Relaxed crystal structures

Ca24Mg7HgO32 (Fmmm), relaxed in r2SCAN0:
{"group": "Fmmm", "cell": {"a": 13.186, "b": 13.211, "c": 18.659}, "sites": [["Ca", "8c", 0, 0.25, 0.25], ["Ca", "8e", 0.25, 0.25, 0], ["Ca", "8g", 0.2486, 0, 0], ["Ca", "8i", 0, 0, 0.2474], ["Ca", "32p", 0.1254, 0.1251, 0.1248], ["Ca", "32p", 0.1252, 0.1255, 0.3739], ["Mg", "4a", 0, 0, 0], ["Mg", "8d", 0.25, 0, 0.25], ["Mg", "8f", 0.25, 0.25, 0.25], ["Mg", "8h", 0, 0.2447, 0], ["Hg", "4b", 0, 0, 0.5], ["O", "8i", 0, 0, 0.1201], ["O", "8i", 0, 0, 0.369], ["O", "16j", 0.25, 0.25, 0.13], ["O", "16m", 0, 0.2498, 0.1209], ["O", "16n", 0.2494, 0, 0.3717], ["O", "16o", 0.1171, 0.124, 0], ["O", "16o", 0.124, 0.3673, 0], ["O", "32p", 0.1326, 0.1253, 0.2493]]}

Ca25Mg7O32 (Fmmm), relaxed in r2SCAN0:
{"group": "Fmmm", "cell": {"a": 13.204, "b": 13.203, "c": 18.645}, "sites": [["Ca", "8c", 0, 0.25, 0.25], ["Ca", "8e", 0.25, 0.25, 0], ["Ca", "8g", 0.2471, 0, 0], ["Ca", "8i", 0, 0, 0.2489], ["Ca", "32p", 0.125, 0.125, 0.1251], ["Ca", "32p", 0.126, 0.1259, 0.3738], ["Mg", "4a", 0, 0, 0], ["Mg", "8d", 0.25, 0, 0.25], ["Mg", "8f", 0.25, 0.25, 0.25], ["Mg", "8h", 0, 0.2446, 0], ["Ca", "4b", 0, 0, 0.5], ["O", "8i", 0, 0, 0.1206], ["O", "8i", 0, 0, 0.3729], ["O", "16j", 0.25, 0.25, 0.1301], ["O", "16m", 0, 0.2499, 0.1209], ["O", "16n", 0.25, 0, 0.3711], ["O", "16o", 0.1165, 0.1243, 0], ["O", "16o", 0.1237, 0.3707, 0], ["O", "32p", 0.1323, 0.1253, 0.2495]]}

Ca24Mg7SnO32 (Fmmm), relaxed in r2SCAN0:
{"group": "Fmmm", "cell": {"a": 13.227, "b": 13.246, "c": 18.694}, "sites": [["Ca", "8c", 0, 0.25, 0.25], ["Ca", "8e", 0.25, 0.25, 0], ["Ca", "8g", 0.2469, 0, 0], ["Ca", "8i", 0, 0, 0.2469], ["Ca", "32p", 0.1253, 0.1251, 0.1249], ["Ca", "32p", 0.126, 0.1261, 0.3732], ["Mg", "4a", 0, 0, 0], ["Mg", "8d", 0.25, 0, 0.25], ["Mg", "8f", 0.25, 0.25, 0.25], ["Mg", "8h", 0, 0.2424, 0], ["Sn", "4b", 0, 0, 0.5], ["O", "8i", 0, 0, 0.12], ["O", "8i", 0, 0, 0.3678], ["O", "16j", 0.25, 0.25, 0.1307], ["O", "16m", 0, 0.2498, 0.121], ["O", "16n", 0.2495, 0, 0.3716], ["O", "16o", 0.1163, 0.1236, 0], ["O", "16o", 0.1261, 0.366, 0], ["O", "32p", 0.1326, 0.1254, 0.2491]]}

Ca24Mg7SnO32 (Fmmm), relaxed in r2SCAN:
{"group": "Fmmm", "cell": {"a": 13.276, "b": 13.299, "c": 18.774}, "sites": [["Ca", "8c", 0, 0.25, 0.25], ["Ca", "8e", 0.25, 0.25, 0], ["Ca", "8g", 0.247, 0, 0], ["Ca", "8i", 0, 0, 0.2469], ["Ca", "32p", 0.1253, 0.1252, 0.1249], ["Ca", "32p", 0.1259, 0.126, 0.3732], ["Mg", "4a", 0, 0, 0], ["Mg", "8d", 0.25, 0, 0.25], ["Mg", "8f", 0.25, 0.25, 0.25], ["Mg", "8h", 0, 0.2429, 0], ["Sn", "4b", 0, 0, 0.5], ["O", "8i", 0, 0, 0.1201], ["O", "8i", 0, 0, 0.3674], ["O", "16j", 0.25, 0.25, 0.1305], ["O", "16m", 0, 0.2498, 0.1212], ["O", "16n", 0.2495, 0, 0.3718], ["O", "16o", 0.1165, 0.1236, 0], ["O", "16o", 0.1261, 0.3656, 0], ["O", "32p", 0.1325, 0.1254, 0.2491]]}

LiCa24Mg7O32 (Fmmm), relaxed in r2SCAN0:
{"group": "Fmmm", "cell": {"a": 13.148, "b": 13.191, "c": 18.604}, "sites": [["Li", "4a", 0, 0, 0], ["Ca", "8c", 0, 0.25, 0.25], ["Ca", "8e", 0.25, 0.25, 0], ["Ca", "8g", 0.2467, 0, 0], ["Ca", "8i", 0, 0, 0.2518], ["Ca", "32p", 0.1237, 0.1241, 0.1245], ["Ca", "32p", 0.1255, 0.1252, 0.3756], ["Mg", "4b", 0, 0, 0.5], ["Mg", "8d", 0.25, 0, 0.25], ["Mg", "8f", 0.25, 0.25, 0.25], ["Mg", "8h", 0, 0.247, 0], ["O", "8i", 0, 0, 0.1298], ["O", "8i", 0, 0, 0.3798], ["O", "16j", 0.25, 0.25, 0.1302], ["O", "16m", 0, 0.2497, 0.3786], ["O", "16n", 0.2496, 0, 0.1291], ["O", "16o", 0.1179, 0.3765, 0], ["O", "16o", 0.122, 0.1316, 0], ["O", "32p", 0.1328, 0.1253, 0.2505]]}

SrCa24Mg7O32 (Fmmm), relaxed in r2SCAN0:
{"group": "Fmmm", "cell": {"a": 13.246, "b": 13.248, "c": 18.69}, "sites": [["Sr", "4a", 0, 0, 0], ["Ca", "8d", 0.25, 0, 0.25], ["Ca", "8e", 0.25, 0.25, 0], ["Ca", "8h", 0, 0.2546, 0], ["Ca", "8i", 0, 0, 0.2522], ["Ca", "32p", 0.1251, 0.1251, 0.3749], ["Ca", "32p", 0.1264, 0.1266, 0.127], ["Mg", "4b", 0, 0, 0.5], ["Mg", "8c", 0, 0.25, 0.25], ["Mg", "8f", 0.25, 0.25, 0.25], ["Mg", "8g", 0.2592, 0, 0], ["O", "8i", 0, 0, 0.1312], ["O", "8i", 0, 0, 0.3798], ["O", "16j", 0.25, 0.25, 0.131], ["O", "16m", 0, 0.25, 0.129], ["O", "16n", 0.2498, 0, 0.3793], ["O", "16o", 0.1237, 0.3844, 0], ["O", "16o", 0.1319, 0.1278, 0], ["O", "32p", 0.1256, 0.1324, 0.2509]]}

Ca24Mg7CdO32 (Fmmm), relaxed in r2SCAN0:
{"group": "Fmmm", "cell": {"a": 13.181, "b": 13.196, "c": 18.631}, "sites": [["Ca", "8c", 0, 0.25, 0.25], ["Ca", "8e", 0.25, 0.25, 0], ["Ca", "8g", 0.2487, 0, 0], ["Ca", "8i", 0, 0, 0.2485], ["Ca", "32p", 0.1252, 0.1251, 0.1249], ["Ca", "32p", 0.1254, 0.1255, 0.3742], ["Mg", "4a", 0, 0, 0], ["Mg", "8d", 0.25, 0, 0.25], ["Mg", "8f", 0.25, 0.25, 0.25], ["Mg", "8h", 0, 0.2459, 0], ["Cd", "4b", 0, 0, 0.5], ["O", "8i", 0, 0, 0.1205], ["O", "8i", 0, 0, 0.3723], ["O", "16j", 0.25, 0.25, 0.1298], ["O", "16m", 0, 0.2499, 0.1209], ["O", "16n", 0.2497, 0, 0.3714], ["O", "16o", 0.1171, 0.1243, 0], ["O", "16o", 0.1226, 0.3697, 0], ["O", "32p", 0.1324, 0.1252, 0.2496]]}

Ca24Mg7ZnO32 (Fmmm), relaxed in r2SCAN0:
{"group": "Fmmm", "cell": {"a": 13.147, "b": 13.158, "c": 18.578}, "sites": [["Ca", "8c", 0, 0.25, 0.25], ["Ca", "8e", 0.25, 0.25, 0], ["Ca", "8g", 0.2507, 0, 0], ["Ca", "8i", 0, 0, 0.2496], ["Ca", "32p", 0.1251, 0.125, 0.1249], ["Ca", "32p", 0.1248, 0.1249, 0.3751], ["Mg", "4a", 0, 0, 0], ["Mg", "8d", 0.25, 0, 0.25], ["Mg", "8f", 0.25, 0.25, 0.25], ["Mg", "8h", 0, 0.25, 0], ["Zn", "4b", 0, 0, 0.5], ["O", "8i", 0, 0, 0.1208], ["O", "8i", 0, 0, 0.3778], ["O", "16j", 0.25, 0.25, 0.129], ["O", "16m", 0, 0.25, 0.1209], ["O", "16n", 0.2498, 0, 0.3711], ["O", "16o", 0.1181, 0.1249, 0], ["O", "16o", 0.1182, 0.3738, 0], ["O", "32p", 0.1321, 0.125, 0.25]]}

Ca24Mg7ScO32 (Fmmm), relaxed in r2SCAN0:
{"group": "Fmmm", "cell": {"a": 13.143, "b": 13.172, "c": 18.589}, "sites": [["Ca", "8d", 0.25, 0, 0.25], ["Ca", "8e", 0.25, 0.25, 0], ["Ca", "8h", 0, 0.2476, 0], ["Ca", "8i", 0, 0, 0.25], ["Ca", "32p", 0.1249, 0.1249, 0.1252], ["Ca", "32p", 0.1257, 0.126, 0.3743], ["Mg", "4a", 0, 0, 0], ["Mg", "8c", 0, 0.25, 0.25], ["Mg", "8f", 0.25, 0.25, 0.25], ["Mg", "8g", 0.2456, 0, 0], ["Sc", "4b", 0, 0, 0.5], ["O", "8i", 0, 0, 0.1208], ["O", "8i", 0, 0, 0.3815], ["O", "16j", 0.25, 0.25, 0.1291], ["O", "16m", 0, 0.2499, 0.1292], ["O", "16n", 0.2498, 0, 0.3797], ["O", "16o", 0.1222, 0.3837, 0], ["O", "16o", 0.1257, 0.1169, 0], ["O", "32p", 0.125, 0.1323, 0.25]]}

Ca24CuMg7O32 (Fmmm), relaxed in r2SCAN0:
{"group": "Fmmm", "cell": {"a": 13.158, "b": 13.207, "c": 18.487}, "sites": [["Ca", "8c", 0, 0.25, 0.25], ["Ca", "8e", 0.25, 0.25, 0], ["Ca", "8g", 0.2488, 0, 0], ["Ca", "8i", 0, 0, 0.25], ["Ca", "32p", 0.125, 0.1255, 0.124], ["Ca", "32p", 0.1251, 0.1248, 0.3749], ["Cu", "4a", 0, 0, 0], ["Mg", "4b", 0, 0, 0.5], ["Mg", "8d", 0.25, 0, 0.25], ["Mg", "8f", 0.25, 0.25, 0.25], ["Mg", "8h", 0, 0.2506, 0], ["O", "8i", 0, 0, 0.1121], ["O", "8i", 0, 0, 0.3777], ["O", "16j", 0.25, 0.25, 0.1306], ["O", "16m", 0, 0.2498, 0.3791], ["O", "16n", 0.2495, 0, 0.1294], ["O", "16o", 0.1178, 0.3764, 0], ["O", "16o", 0.1216, 0.1305, 0], ["O", "32p", 0.1309, 0.1242, 0.2494]]}
